Relaxed point defects in Sr12Al14O33 (I-4)

Each is one defect in a periodic cell, named by the atoms that it adds and removes. Nearby atoms may have rearranged, and its site needn't be the most stable one. Unless it was free, the lattice is the bulk crystal's, which may come from another functional.

One O vacancy (Al14O32Sr12, charge +2), relaxed in r2SCAN:
58
Lattice="6.1724 -6.1724 6.1325 6.1724 6.1724 6.1325 -6.1724 -6.1724 6.1325" pbc="T T T"
O 2.497 -0.41 3.358
O -0.826 -2.24 3.823
Al 3.056 -1.496 4.618
Sr 3.058 1.799 4.617
Al 0.173 -3.242 4.808
O 1.783 -2.577 5.162
O 5.346 2.328 5.407
O 3.611 -0.415 5.884
Al 6.14 -6.126 6.148
Sr -0.032 -6.125 6.366
O -0.498 -3.595 6.412
O -2.314 -6.926 6.899
O 2.249 -5.324 6.899
O 2.593 1.863 7.134
O 4.859 -6.676 7.215
O -4.928 -5.574 7.219
Al 3.257 0.253 7.49
Al -1.576 -3.042 7.681
Sr 1.721 -3.04 7.683
Sr 7.475 -3.045 7.68
Sr 4.806 3.139 7.678
Al 3.251 -6.325 7.882
Al -3.318 -5.926 7.881
O 7.407 -0.518 8.139
O 4.869 0.612 8.144
O 2.59 -7.937 8.231
O -2.657 -4.314 8.228
O 2.257 -0.747 8.478
O -0.488 -2.487 8.943
Al 6.139 0.047 9.215
Sr 6.141 -6.125 9.433
O 3.613 -5.669 9.49
O 6.938 -3.838 9.962
O -1.842 -8.746 10.202
O 1.782 -3.503 10.202
O 5.577 -1.225 10.287
O 6.705 1.318 10.287
Al -0.231 -9.412 10.549
Al 0.17 -2.843 10.552
Sr 3.053 -7.881 10.75
Al 3.054 -4.583 10.751
Sr 3.049 -1.287 10.755
Sr 9.232 1.383 10.757
Al 5.937 -2.836 10.944
O -0.585 -11.022 11.209
O 0.519 -1.231 11.212
O 4.326 -3.501 11.298
O 0.77 -8.414 11.537
O 2.498 -5.665 12.015
Sr -0.031 -6.129 12.068
O 6.602 -2.478 12.549
O 3.516 -7.941 13.269
Al 2.848 -6.331 13.622
Sr 4.385 -3.039 13.817
Al 7.683 -3.037 13.813
O 3.849 -5.335 14.613
Sr 6.141 -6.128 15.131
O 6.594 -3.597 15.071

One Sr vacancy (Al14O33Sr11, charge -2), loosely relaxed in r2SCAN:
58
Lattice="6.1724 -6.1724 6.1325 6.1724 6.1724 6.1325 -6.1724 -6.1724 6.1325" pbc="T T T"
O 2.519 -0.411 3.429
O -0.678 -2.316 3.682
Al 3.126 -1.542 4.636
Sr 3.083 1.789 4.551
Sr 3.147 -4.768 4.821
Al 0.262 -3.28 4.774
O 1.855 -2.631 5.087
O 5.328 2.279 5.333
O 3.726 -0.445 5.886
Al 6.151 -6.155 6.136
O -0.747 -3.668 6.173
Sr -0.093 -6.109 6.378
O 2.171 -5.653 6.835
O 2.728 1.896 7.027
O -4.827 -5.717 7.141
O 4.841 -6.671 7.183
Sr 7.454 -3.208 7.502
Al 3.378 0.291 7.475
Al -1.569 -3.159 7.619
Sr 4.902 3.192 7.591
Al 3.246 -6.415 7.915
Al -3.293 -6.11 7.899
O 7.376 -0.65 8.082
O 5.018 0.687 8.058
O -2.578 -4.501 8.16
O 2.676 -8.063 8.326
Sr 0.04 -0.194 8.32
O 2.424 -0.491 8.64
O -0.581 -2.585 8.912
Al 6.202 0.041 9.188
O 3.583 -5.752 9.524
O 7.025 -3.702 9.835
Sr 6.148 -6.09 10.006
O -1.738 -8.726 10.143
O 5.577 -1.164 10.3
O 6.823 1.272 10.262
O 1.754 -3.585 10.381
Al -0.134 -9.427 10.461
Al 0.158 -2.883 10.465
Sr 2.975 -1.375 10.735
Al 3.097 -4.618 10.768
Sr 3.351 -7.889 10.852
Al 5.991 -2.794 10.883
O 4.361 -3.444 11.111
O 0.435 -1.282 11.187
O -0.49 -10.869 11.413
O 0.928 -8.375 11.355
Sr 0.081 -6.118 12.002
O 2.569 -5.624 12.136
O 5.638 -5.879 12.254
O 6.687 -2.493 12.498
O 3.862 -1.024 13.111
O 3.42 -8.086 13.339
Sr 4.511 -3.465 13.632
Al 2.871 -6.435 13.697
Al 7.754 -3.095 13.777
O 3.757 -5.497 14.838
O 6.638 -3.722 14.99

One Al vacancy (Al13O33Sr12, charge -3), loosely relaxed in r2SCAN:
58
Lattice="6.1724 -6.1724 6.1325 6.1724 6.1724 6.1325 -6.1724 -6.1724 6.1325" pbc="T T T"
O 2.479 -0.399 3.404
O -1.021 -2.615 3.838
Sr -0.092 -0.223 3.758
Al 3.015 -1.549 4.616
Al 0.138 -3.474 4.804
O 1.712 -2.664 5.025
Sr 2.151 1.746 5.273
O 5.033 2.539 5.311
O 5.583 -4.601 5.618
O 3.708 -0.669 5.961
O 0.435 0.218 5.972
Al -6.097 -6.115 6.198
O -0.423 -3.847 6.438
Sr 0.479 -6.526 6.486
O 2.594 -5.116 6.805
O -4.495 -5.809 6.878
O -1.907 -6.965 7.196
O 5.1 -6.686 7.396
Sr 7.471 -3.201 7.524
Al -1.553 -3.096 7.574
Sr 1.739 -3.026 7.621
Al 3.56 -0.013 7.608
O 2.729 1.482 7.558
Sr 4.421 3.129 7.632
Al 3.462 -6.165 7.878
O 5.234 0.529 7.947
O 2.539 -7.613 8.04
Al -3.1 -5.961 7.987
O -2.653 -4.282 8.24
O 7.691 -0.753 8.335
Sr 0.476 0.239 8.327
O 2.696 -1.09 8.662
O -0.465 -2.395 8.762
Al 6.311 -0.083 9.176
O 6.467 -3.922 9.544
O 3.61 -5.599 9.555
O -1.909 -8.813 10.153
O 1.467 -3.705 10.242
O 5.409 -1.194 10.171
O 6.87 1.129 10.315
Sr 2.754 -8.009 10.418
Al -0.041 -2.735 10.443
Sr 9.371 1.341 10.586
Al -0.298 -9.378 10.7
Al 5.686 -2.866 10.668
Al 2.913 -4.568 10.781
O 0.409 -1.143 11.086
Sr 2.991 -1.124 11.064
O 4.063 -3.348 11.279
O 0.616 -8.186 11.574
Sr -0.099 -5.869 11.806
O 2.403 -5.683 12.04
O 6.675 -2.667 12.076
O 3.541 -8.072 12.983
Al 2.973 -6.472 13.536
Sr 4.937 -3.197 13.755
O 4.01 -5.443 14.474
O 6.635 -3.714 15.396

One interstitial O atom (Al14O34Sr12, charge -2), loosely relaxed in r2SCAN:
60
Lattice="6.1724 -6.1724 6.1325 6.1724 6.1724 6.1325 -6.1724 -6.1724 6.1325" pbc="T T T"
O 2.423 -0.398 3.488
O -0.836 -2.381 3.772
Sr -0.006 -0.021 4.24
Sr 3.085 1.771 4.543
Al 3.045 -1.536 4.653
Al 0.183 -3.346 4.776
O 1.846 -2.758 5.02
O 3.612 -0.54 6.01
O -0.536 -3.68 6.35
O 0.455 -0.544 6.418
Sr -0.006 -6.119 6.52
O -2.209 -6.9 7.012
O 4.693 -6.779 6.999
O 2.297 -5.131 6.97
O -4.949 -5.738 7.09
O 2.709 1.994 7.133
Sr 1.679 -2.576 7.473
Al 3.325 0.387 7.542
Sr 5.636 3.227 7.543
Al -1.571 -3.011 7.62
Sr 7.596 -3.31 7.659
Al -3.757 -6.816 7.851
Al 3.246 -6.272 7.874
O 5.019 0.69 8.043
O 7.394 -0.651 8.106
O 2.305 -7.724 8.26
O -2.655 -4.099 8.383
O 2.49 -0.539 8.738
O -0.412 -2.449 8.814
Al 6.145 -0.02 9.187
O 3.709 -5.727 9.511
O 6.931 -3.816 9.956
O 1.844 -3.486 10.07
O -1.784 -8.698 10.207
O 5.489 -1.242 10.262
O 6.739 1.19 10.306
Al 0.196 -2.9 10.39
Al -0.202 -9.447 10.491
Sr 3.08 -7.962 10.644
Al 3.046 -4.603 10.688
Sr 9.257 1.312 10.783
Al 5.914 -2.826 10.923
Sr 2.959 -1.32 10.945
O 0.4 -1.303 11.117
O -0.601 -11.011 11.194
O 4.333 -3.562 11.286
O -0.717 -4.002 11.358
O 0.836 -8.506 11.498
Sr -0.057 -6.27 12.032
O 2.436 -5.672 11.963
Al 12.227 -0.021 12.195
O 6.611 -2.464 12.495
O 3.515 -7.947 13.102
Al 2.817 -6.401 13.559
O 1.845 -2.311 13.733
Sr 4.208 -3.14 13.785
Al 7.695 -2.991 13.774
O 3.76 -5.425 14.623
Sr 6.182 -6.124 14.758
O 6.603 -3.616 15.015

One interstitial Sr atom (Al14O33Sr13, charge +2), relaxed in r2SCAN:
60
Lattice="6.1724 -6.1724 6.1325 6.1724 6.1724 6.1325 -6.1724 -6.1724 6.1325" pbc="T T T"
Sr 0.039 -0.058 3.01
O 2.496 -0.495 3.306
O -0.874 -2.187 3.96
Al 3.052 -1.588 4.563
Sr 2.99 1.699 4.661
Al 0.148 -3.321 4.798
O 1.758 -2.645 5.109
O 5.32 2.281 5.322
O 3.615 -0.538 5.848
Sr 0.036 -6.225 6.363
O -0.455 -3.663 6.421
O 2.324 -5.363 6.837
O 4.905 -6.755 7.146
O -4.84 -5.662 7.105
O 2.876 1.812 7.142
Al 3.323 0.146 7.471
Sr 1.782 -3.093 7.633
Sr 4.842 3.06 7.634
Al -1.56 -3.122 7.667
Sr 7.481 -3.142 7.695
Al 3.257 -6.468 7.785
Al -3.245 -6.013 7.844
O 4.957 0.495 8.073
O -2.632 -4.387 8.23
O 7.429 -0.656 8.202
O 2.388 -0.859 8.517
O -0.468 -2.466 8.872
Sr 0.159 0.111 9.045
Al 6.124 -0.079 9.219
O 3.597 -5.852 9.453
O 6.875 -4.005 9.896
O -1.874 -8.871 10.142
O 1.745 -3.624 10.136
O 5.541 -1.367 10.245
O 6.653 1.252 10.246
Sr 2.726 -8.192 10.447
Al 0.151 -2.892 10.478
Al -0.266 -9.44 10.621
Al 2.991 -4.715 10.654
Sr 9.225 1.273 10.668
Sr 3.082 -1.438 10.787
Al 5.949 -2.971 10.933
O -0.594 -11.083 11.2
O 0.577 -1.328 11.192
O 4.335 -3.728 11.257
O 0.617 -8.437 11.704
O 2.533 -5.812 11.969
Sr 5.203 -6.323 12.055
Sr -0.053 -6.148 12.054
Al 0.005 -0.034 12.208
O 6.686 -2.42 12.44
O 3.937 -0.868 13.037
O 6.519 -4.888 13.097
O 3.551 -8.028 13.152
Al 2.783 -6.475 13.615
Al 7.605 -3.396 13.644
Sr 4.581 -3.199 13.791
O 8.775 -1.908 14.146
O 3.899 -5.511 14.503
O 6.861 -3.446 15.299

One interstitial Al atom (Al15O33Sr12, charge +3), loosely relaxed in r2SCAN:
60
Lattice="6.1724 -6.1724 6.1325 6.1724 6.1724 6.1325 -6.1724 -6.1724 6.1325" pbc="T T T"
O 2.479 -0.459 3.369
O -0.932 -2.216 4.238
Al 3.079 -1.563 4.591
Sr 2.947 1.714 4.688
Al 0.299 -3.405 4.774
O 1.85 -2.717 5.087
O 5.274 2.332 5.389
Al -0.9 -1.571 5.946
O 3.636 -0.517 5.89
Al -6.154 -6.166 6.128
O -0.028 -0.175 6.171
Sr 0.066 -6.29 6.357
O -0.414 -3.359 6.452
O 2.28 -5.316 6.838
O -2.21 -6.954 6.958
O 4.928 -6.706 7.229
O -4.862 -5.622 7.183
O 2.679 1.805 7.193
Al 3.338 0.18 7.497
Sr 7.425 -3.149 7.606
Sr 4.829 3.117 7.617
Sr 1.871 -3.022 7.702
Al 3.305 -6.319 7.793
Al -1.558 -3.152 7.83
Al -3.296 -6.001 7.901
O 2.609 -7.939 8.047
O 7.502 -0.652 8.123
O 4.981 0.585 8.072
O -2.676 -4.355 8.262
O 2.425 -0.811 8.56
Sr 0.105 0.065 8.749
O -0.478 -2.471 8.967
Al 6.187 -0.076 9.157
O 3.566 -5.728 9.437
Sr 6.142 -6.066 9.573
O 6.933 -3.825 9.852
O -1.852 -8.821 10.116
O 1.738 -3.592 10.198
O 6.698 1.212 10.25
O 5.586 -1.271 10.277
Al -0.265 -9.456 10.535
Sr 2.667 -7.909 10.464
Al 0.164 -2.86 10.568
Al 3.045 -4.641 10.714
Sr 9.322 1.27 10.7
Sr 3.049 -1.323 10.832
Al 5.917 -2.902 10.883
O -0.549 -11.063 11.193
O 4.3 -3.535 11.233
O 0.57 -1.289 11.237
O 0.65 -8.412 11.559
O 2.486 -5.771 11.945
Sr -0.053 -6.107 12.028
O 6.634 -2.59 12.476
O 3.747 -7.966 13.058
Al 2.888 -6.369 13.552
Al 7.721 -3.103 13.74
Sr 4.439 -3.144 13.757
O 3.865 -5.403 14.57
O 6.705 -3.533 15.1

O in place of one Sr atom (Al14O34Sr11, charge +2), loosely relaxed in r2SCAN:
59
Lattice="6.1724 -6.1724 6.1325 6.1724 6.1724 6.1325 -6.1724 -6.1724 6.1325" pbc="T T T"
O 2.405 -0.699 3.328
O -0.073 -0.723 3.461
O -0.535 -2.139 3.833
O 0.944 -0.311 4.09
Sr 2.99 1.801 4.622
Al 3.148 -1.629 4.735
Al 0.361 -3.303 4.928
O 1.935 -2.711 5.344
O 5.29 2.329 5.41
O 3.647 -0.411 5.856
Al 6.088 -6.149 6.173
Sr -0.144 -6.157 6.442
O -0.563 -3.583 6.37
O 2.105 -5.421 6.946
O 4.653 -6.731 6.967
O -4.916 -5.603 7.136
O 2.577 1.82 7.113
Al 3.277 0.231 7.487
Sr 4.801 3.166 7.602
Al -1.609 -3.111 7.711
Sr 7.377 -3.139 7.663
Al -3.403 -5.991 7.844
Sr 1.762 -3.157 7.84
Al 3.197 -6.384 7.893
O 7.362 -0.54 8.139
O 4.874 0.646 8.139
O 2.639 -8.04 8.303
O -2.612 -4.466 8.254
O 2.315 -0.813 8.475
O -0.479 -2.567 8.938
Sr 0.018 -0.005 9.004
Al 6.122 0.056 9.23
O 3.433 -5.687 9.479
O 7.133 -3.504 9.963
O -1.801 -8.787 10.164
O 6.734 1.36 10.244
O 1.764 -3.527 10.332
O 5.513 -1.122 10.38
Al -0.182 -9.429 10.522
Al 0.141 -2.855 10.576
Sr 3.087 -7.813 10.786
Al 3.098 -4.6 10.784
Sr 3.02 -1.324 10.811
Sr 9.321 1.181 10.879
Al 5.967 -2.764 10.955
O -0.543 -10.995 11.247
O 0.477 -1.239 11.203
O 4.363 -3.483 11.26
O 0.801 -8.366 11.466
Sr 0.017 -6.088 12.063
O 2.593 -5.664 12.104
O 6.575 -2.456 12.61
O 3.79 -0.911 13.145
O 3.451 -8.039 13.314
Al 2.838 -6.412 13.7
Sr 4.39 -3.21 13.805
Al 7.685 -3.074 13.825
O 3.869 -5.482 14.721
O 6.611 -3.692 15.06

O in place of one Sr atom (Al14O34Sr11, charge -2), loosely relaxed in r2SCAN:
59
Lattice="6.1724 -6.1724 6.1325 6.1724 6.1724 6.1325 -6.1724 -6.1724 6.1325" pbc="T T T"
O 2.577 -0.509 3.33
O -0.621 -2.606 3.606
Al 3.06 -1.631 4.558
Sr 2.689 1.619 4.588
Al 0.304 -3.52 4.695
O 1.84 -2.757 5.163
O 5.133 2.281 5.265
O 3.615 -0.607 5.894
O -0.444 -3.715 6.304
Sr 0.017 -6.352 6.35
O -4.688 -5.764 6.876
O 2.212 -5.341 6.944
O 4.779 -6.655 7.055
O 2.634 1.744 7.18
Al -1.563 -3.151 7.543
Al 3.323 0.142 7.479
Sr 4.731 3.148 7.59
Sr 1.732 -3.085 7.667
Al 3.243 -6.372 7.893
Al -3.261 -6.089 7.858
O 2.58 -7.988 8.008
O 7.396 -0.687 8.017
O -2.589 -4.447 8.107
O 4.949 0.525 8.096
O 2.363 -0.852 8.523
O -0.489 -2.538 8.791
Sr 0.039 0.024 8.854
Al 6.182 -0.164 9.178
O 3.484 -5.681 9.48
O 7.11 -3.388 9.592
O -1.921 -8.941 10.068
O 1.594 -3.632 10.173
O 5.492 -1.289 10.322
O 6.892 1.034 10.282
Al 0.007 -2.911 10.446
Al -0.262 -9.423 10.464
Al 2.95 -4.581 10.708
Al 5.952 -3.077 10.842
Sr 3.015 -1.299 10.848
Sr 9.364 1.208 10.856
Sr 4.897 -6.913 11.02
O 4.187 -3.423 11.114
O 0.396 -1.335 11.125
O -0.477 -11.042 11.178
O 6.385 -5 11.357
O 0.504 -8.327 11.507
Sr 0.024 -6.097 12.008
O 2.576 -5.475 12.17
Al -0.01 -0.028 12.236
O 6.621 -2.583 12.461
O 5.827 -5.434 12.706
O 3.61 -7.994 13.096
O 3.964 -0.974 13.106
Sr 1.401 -9.39 13.473
Al 2.857 -6.464 13.617
Sr 4.432 -3.426 13.638
Al 7.686 -3.136 13.745
O 3.796 -5.605 14.784
O 6.609 -3.624 15.034

O in place of one Sr atom (Al14O34Sr11, charge +1, atomic moments summing to 0.9 μB), loosely relaxed in r2SCAN:
59
Lattice="6.1724 -6.1724 6.1325 6.1724 6.1724 6.1325 -6.1724 -6.1724 6.1325" pbc="T T T"
O 2.667 -0.51 3.363
O -0.686 -2.317 3.8
O -0.377 -0.642 3.882
Al 3.135 -1.568 4.644
Sr 2.94 1.664 4.574
O 0.348 -0.279 4.805
Al 0.334 -3.331 4.873
O 1.901 -2.68 5.227
O 5.287 2.268 5.341
O 3.667 -0.522 5.951
Al 6.147 -6.169 6.184
Sr -0.07 -6.163 6.399
O -0.483 -3.604 6.387
O 2.181 -5.364 6.915
O 4.728 -6.706 7.036
O -4.802 -5.648 7.064
O 2.596 1.816 7.104
Al 3.293 0.231 7.51
Sr 4.807 3.182 7.537
Sr 7.465 -3.195 7.643
Al -1.571 -3.085 7.67
Sr 1.779 -3.074 7.758
Al 3.23 -6.355 7.876
Al -3.309 -6.016 7.896
O 7.38 -0.572 8.121
O 4.9 0.659 8.143
O 2.626 -8.008 8.237
O -2.611 -4.39 8.193
O 2.306 -0.757 8.529
O -0.457 -2.521 8.903
Sr 0.002 -0.003 9.007
Al 6.142 0.025 9.215
O 3.408 -5.682 9.473
O 7.091 -3.549 9.928
O -1.792 -8.841 10.215
O 1.77 -3.508 10.264
O 5.507 -1.157 10.343
O 6.768 1.294 10.26
Al -0.167 -9.451 10.53
Al 0.135 -2.886 10.532
Sr 3.074 -7.815 10.744
Al 3.066 -4.589 10.769
Sr 3.002 -1.302 10.843
Sr 9.336 1.263 10.843
Al 5.946 -2.794 10.932
O -0.497 -11.037 11.227
O 0.45 -1.292 11.216
O 4.34 -3.494 11.273
O 0.827 -8.402 11.473
Sr -0.019 -6.142 12.051
O 2.535 -5.654 12.074
O 6.582 -2.484 12.577
O 3.891 -0.857 13.07
O 3.517 -7.989 13.252
Al 2.842 -6.394 13.658
Sr 4.406 -3.131 13.819
Al 7.695 -3.079 13.795
O 3.858 -5.437 14.675
O 6.629 -3.674 15.054

O in place of one Al atom (Al13O34Sr12, charge +1, atomic moments summing to 1.7 μB), loosely relaxed in r2SCAN:
59
Lattice="6.1724 -6.1724 6.1325 6.1724 6.1724 6.1325 -6.1724 -6.1724 6.1325" pbc="T T T"
O 2.543 -0.515 3.377
O -0.426 -2.758 3.488
Sr 0.054 0.046 3.486
O 0.255 -3.462 4.402
Al 3.29 -1.508 4.637
Sr 3.032 1.744 4.607
O 2.316 -2.729 5.334
O 3.761 -0.343 5.857
Al 6.165 -6.17 6.164
Sr -0.1 -6.039 6.339
O -0.682 -3.734 6.58
O 2.198 -5.44 6.991
O 2.594 1.854 7.044
O 4.837 -6.703 7.202
O -4.94 -5.626 7.275
Al 3.244 0.245 7.442
Sr 4.794 3.112 7.396
Sr 1.539 -3.075 7.533
Sr 7.437 -3.105 7.649
Al -1.671 -3.082 7.817
Al -3.333 -5.978 7.908
Al 3.256 -6.397 7.96
O 7.291 -0.525 8.039
O 4.785 0.696 8.182
O 2.698 -8.05 8.322
O -2.764 -4.354 8.339
O 2.257 -0.788 8.412
O -0.555 -2.456 9.02
Al 6.054 0.024 9.11
O 3.702 -5.761 9.553
O 6.927 -3.794 9.957
O 1.813 -3.57 10.148
O 6.863 1.351 10.099
O -1.467 -8.524 10.153
O 5.591 -1.166 10.295
Al -0.005 -9.467 10.496
Al 0.213 -2.895 10.535
Sr 3.01 -1.311 10.706
Al 3.103 -4.617 10.755
Sr 9.38 1.343 10.917
Sr 3.483 -7.957 10.995
Al 5.947 -2.8 10.971
O -0.481 -11.008 11.254
O 4.33 -3.466 11.295
O 0.544 -1.356 11.336
O 1.113 -8.528 11.431
O -0.783 -3.987 11.427
Sr 0.067 -6.262 11.845
O 5.708 -6.544 12.045
O 2.545 -5.689 12.033
O 6.636 -2.42 12.565
O 3.834 -0.763 13.008
O 3.397 -7.967 13.49
Al 2.788 -6.315 13.672
Al 7.723 -3.056 13.805
Sr 4.401 -3.02 13.847
Sr 6.063 -6.188 14.687
O 3.725 -5.278 14.686
O 6.641 -3.745 14.99

O in place of one Al atom (Al13O34Sr12, charge +3), loosely relaxed in r2SCAN:
59
Lattice="6.1724 -6.1724 6.1325 6.1724 6.1724 6.1325 -6.1724 -6.1724 6.1325" pbc="T T T"
O 2.552 -0.407 3.302
O 4.123 -2.733 4.14
O -0.86 -2.268 4.533
Al 3.148 -1.373 4.591
Sr 3.009 1.842 4.622
O -0.132 -3.243 5.006
O 5.298 2.424 5.396
O 1.595 -1.891 5.523
O 0.728 -0.86 5.665
O 3.747 -0.336 5.838
Sr 0.089 -6.209 6.235
O -0.545 -3.702 6.347
O 2.347 -5.354 6.895
O 4.958 -6.771 7.245
O -4.864 -5.608 7.167
O 2.604 1.808 7.201
Al 3.341 0.214 7.488
Sr 7.403 -3.092 7.614
Sr 1.779 -3.125 7.74
Al -1.628 -2.995 7.679
Sr 4.833 3.071 7.652
Al -3.252 -5.921 7.829
Al 3.337 -6.374 7.867
O 7.428 -0.621 8.032
O 4.943 0.631 8.14
O 2.658 -7.992 8.208
O -2.623 -4.306 8.215
O 2.388 -0.845 8.452
O -0.444 -2.504 8.856
Sr 0.099 0.053 8.853
Al 6.202 -0.072 9.162
Sr 6.217 -6.091 9.472
O 3.663 -5.741 9.493
O 6.932 -3.884 9.892
O 1.763 -3.578 10.197
O 5.541 -1.347 10.173
O 6.97 1.001 10.269
Al 0.174 -2.829 10.508
Al -0.345 -9.446 10.552
Sr 2.803 -7.867 10.719
Al 3.076 -4.628 10.73
Sr 9.278 1.144 10.681
Sr 3.085 -1.316 10.753
Al 5.933 -2.902 10.896
O 0.564 -1.229 11.127
O -0.561 -11.066 11.202
O 4.335 -3.558 11.296
O 0.599 -8.37 11.509
O 2.495 -5.7 11.977
Sr 0.015 -6.033 12.051
Al 0.021 0 12.251
O 6.669 -2.55 12.475
O 3.947 -0.76 13.014
O 3.479 -7.994 13.148
Al 2.871 -6.381 13.566
Sr 4.381 -3.088 13.786
Al 7.691 -3.061 13.803
O 3.932 -5.432 14.535
O 6.551 -3.519 15.072

O in place of one Al atom (Al13O34Sr12, charge -1), loosely relaxed in r2SCAN:
59
Lattice="6.1724 -6.1724 6.1325 6.1724 6.1724 6.1325 -6.1724 -6.1724 6.1325" pbc="T T T"
O 2.541 -0.379 3.341
O -0.994 -2.606 4.123
Sr 0.126 -0.222 4.44
Sr 2.988 -4.635 4.636
Al 3.225 -1.459 4.555
Sr 3.07 1.807 4.617
O -1.423 -3.628 5.041
O 2.026 -2.443 5.253
O 5.392 2.362 5.371
O 3.784 -0.319 5.8
Sr 0.132 -6.165 6.229
O -0.619 -3.608 6.31
O -4.716 -5.638 6.925
O 2.369 -5.29 7.017
O 2.826 1.909 7.138
O 4.967 -6.765 7.158
Al 3.389 0.253 7.445
Sr 1.725 -2.966 7.5
Sr 7.367 -3.222 7.645
Al -1.661 -3.057 7.673
Sr 4.952 3.101 7.716
Al -3.255 -6.012 7.834
Al 3.419 -6.342 7.904
O 7.374 -0.717 7.96
O 5.004 0.59 8.116
O 2.694 -7.956 8.19
O -2.665 -4.356 8.222
O 2.417 -0.772 8.431
O -0.45 -2.583 8.824
Al 6.237 -0.142 9.172
O 3.765 -5.805 9.569
O 6.963 -3.988 9.9
O -1.702 -8.679 10.02
O 1.794 -3.612 10.109
O 5.542 -1.452 10.112
O 6.999 0.85 10.315
Al -0.185 -9.439 10.489
Al 0.22 -2.874 10.453
Sr 2.929 -7.914 10.72
Al 3.105 -4.634 10.706
Sr 3.101 -1.295 10.739
Al 5.973 -2.991 10.902
O 0.556 -1.269 11.084
O -0.559 -11.013 11.193
O 4.282 -3.461 11.225
O 0.737 -8.429 11.538
Sr 0.028 -6.111 12.02
O 2.509 -5.659 12.013
Al 0.032 0.001 12.191
O 6.775 -2.472 12.426
O 6.067 -5.391 12.6
O 4.005 -0.834 13.045
O 3.47 -7.994 13.218
Al 2.83 -6.39 13.615
Sr 4.605 -3.363 13.665
Al 7.792 -3.082 13.736
O 3.729 -5.418 14.704
Sr 6.18 -6.121 14.798
O 6.786 -3.599 15.082

O in place of one Al atom (Al13O34Sr12, charge -3), loosely relaxed in r2SCAN:
59
Lattice="6.1724 -6.1724 6.1325 6.1724 6.1724 6.1325 -6.1724 -6.1724 6.1325" pbc="T T T"
O 2.55 -0.542 3.421
O -0.678 -2.249 3.68
Al 3.336 -1.566 4.637
Sr 2.886 1.742 4.717
O -0.465 -1.663 5.038
O 2.596 -2.891 5.374
O 5.344 2.243 5.396
O 3.747 -0.352 5.863
Sr -0.047 -6.119 6.158
Al 6.148 6.141 6.161
O -0.602 -3.956 6.821
O 2.186 -5.495 7
O 4.764 -6.778 7.079
O 2.773 1.867 7.199
O -4.977 -5.693 7.318
Sr 1.527 -3.173 7.436
Al 3.33 0.202 7.489
Sr 7.451 -3.191 7.555
Sr 4.964 3.038 7.73
Al 3.25 -6.449 7.932
Al -3.351 -6.014 7.949
Al -1.659 -3.145 7.861
O 7.257 -0.736 7.861
O 2.222 -0.818 8.334
O 4.875 0.502 8.263
O 2.651 -8.067 8.356
O -2.825 -4.366 8.388
O -0.662 -2.349 9.079
Al 6.179 -0.272 9.194
O 3.664 -5.713 9.495
Sr 6.213 -6.058 9.761
O 7.001 -3.689 9.78
O -1.351 -8.379 10.037
O 1.682 -3.633 10.097
O 5.479 -1.51 10.234
O 7.078 0.739 10.221
Al -0.037 -9.506 10.454
Al 0.139 -2.856 10.556
Sr 3.056 -1.357 10.634
Al 3.006 -4.628 10.716
Sr 3.353 -7.976 10.833
Sr 9.276 1.122 10.845
Al 5.969 -3.194 11.119
O -0.491 -10.979 11.324
O 4.135 -3.449 11.321
O 1.062 -8.561 11.389
O 0.623 -1.388 11.403
Sr 0.006 -6.293 11.811
O 2.456 -5.751 11.955
O 6.26 -4.868 12.006
O 6.698 -2.353 12.593
O 3.77 -0.791 12.998
O 3.497 -7.995 13.369
Al 2.736 -6.402 13.592
Sr 4.455 -3.055 13.785
Al 7.733 -3.114 13.797
Sr 6.071 -6.168 13.991
O 3.719 -5.327 14.526
O 6.655 -3.85 14.98

O in place of one Al atom (Al13O34Sr12, charge +2, atomic moments summing to 0.9 μB), loosely relaxed in r2SCAN:
59
Lattice="6.1724 -6.1724 6.1325 6.1724 6.1724 6.1325 -6.1724 -6.1724 6.1325" pbc="T T T"
Al 0.006 0.006 0.01
O 2.624 -0.357 3.3
Sr 0.091 -0.053 3.46
O -1.033 -2.348 4.342
Al 3.206 -1.362 4.572
Sr 3.056 1.856 4.618
O -0.483 -3.468 4.851
O 1.785 -2.286 5.201
O 5.354 2.407 5.423
O 0.956 -1.237 5.669
O 3.733 -0.338 5.865
Sr 0.126 -6.156 6.268
O -0.543 -3.624 6.386
O -2.222 -6.873 6.86
O 2.378 -5.258 6.961
O -4.875 -5.605 7.183
O 2.654 1.869 7.172
O 4.965 -6.77 7.282
Al 3.329 0.253 7.5
Sr 1.683 -2.967 7.612
Sr 7.37 -3.092 7.676
Al -1.645 -2.968 7.661
Sr 4.837 3.08 7.71
Al -3.25 -5.872 7.819
Al 3.353 -6.322 7.898
O 7.386 -0.636 7.973
O 2.624 -7.93 8.207
O -2.691 -4.235 8.217
O 4.935 0.625 8.176
O 2.322 -0.739 8.479
O -0.493 -2.5 8.892
Al 6.213 -0.123 9.174
O 3.708 -5.736 9.536
O 6.93 -3.973 9.971
O 1.792 -3.531 10.134
O 5.506 -1.457 10.076
O -1.895 -8.794 10.186
O 7.044 0.801 10.328
Al -0.279 -9.459 10.546
Al 0.199 -2.829 10.516
Sr 2.807 -7.825 10.737
Al 3.067 -4.6 10.722
Sr 3.096 -1.294 10.726
Sr 9.213 1.374 10.735
Al 5.923 -2.937 10.914
O -0.58 -11.061 11.216
O 0.566 -1.228 11.158
O 4.318 -3.554 11.345
O 0.64 -8.411 11.547
O 2.45 -5.647 11.978
Sr -0.008 -6.066 12.069
O 6.65 -2.532 12.49
O 3.5 -7.914 13.165
Al 2.831 -6.327 13.575
Sr 4.408 -3.03 13.793
Al 7.709 -3.036 13.794
O 3.858 -5.347 14.559
Sr 6.175 -6.127 15.062
O 6.616 -3.563 15.074
